Relaxed crystal structures

Hf2Pt9Cd (P4/mmm), relaxed in r2SCAN:
{"group": "P4/mmm", "cell": {"a": 4.009, "c": 11.988}, "sites": [["Hf", "2g", 0, 0, 0.3293], ["Pt", "1c", 0.5, 0.5, 0], ["Pt", "2e", 0, 0.5, 0.5], ["Pt", "2h", 0.5, 0.5, 0.335], ["Pt", "4i", 0, 0.5, 0.1705], ["Cd", "1a", 0, 0, 0]]}

Hf2PtCu (P21/m), relaxed in r2SCAN:
{"group": "P2_1/m", "cell": {"a": 5.204, "b": 4.255, "c": 6.657, "beta": 104.5}, "sites": [["Hf", "2e", 0.2236, 0.25, 0.4379], ["Hf", "2e", 0.2057, 0.25, 0.9371], ["Pt", "2e", 0.6736, 0.25, 0.2841], ["Cu", "2e", 0.6629, 0.25, 0.7959]]}

Pt2HfGe (Cmcm), relaxed in r2SCAN:
{"group": "Cmcm", "cell": {"a": 3.807, "b": 10.031, "c": 6.976}, "sites": [["Pt", "8f", 0, 0.1305, 0.0491], ["Hf", "4c", 0, 0.4509, 0.25], ["Ge", "4c", 0, 0.7331, 0.25]]}
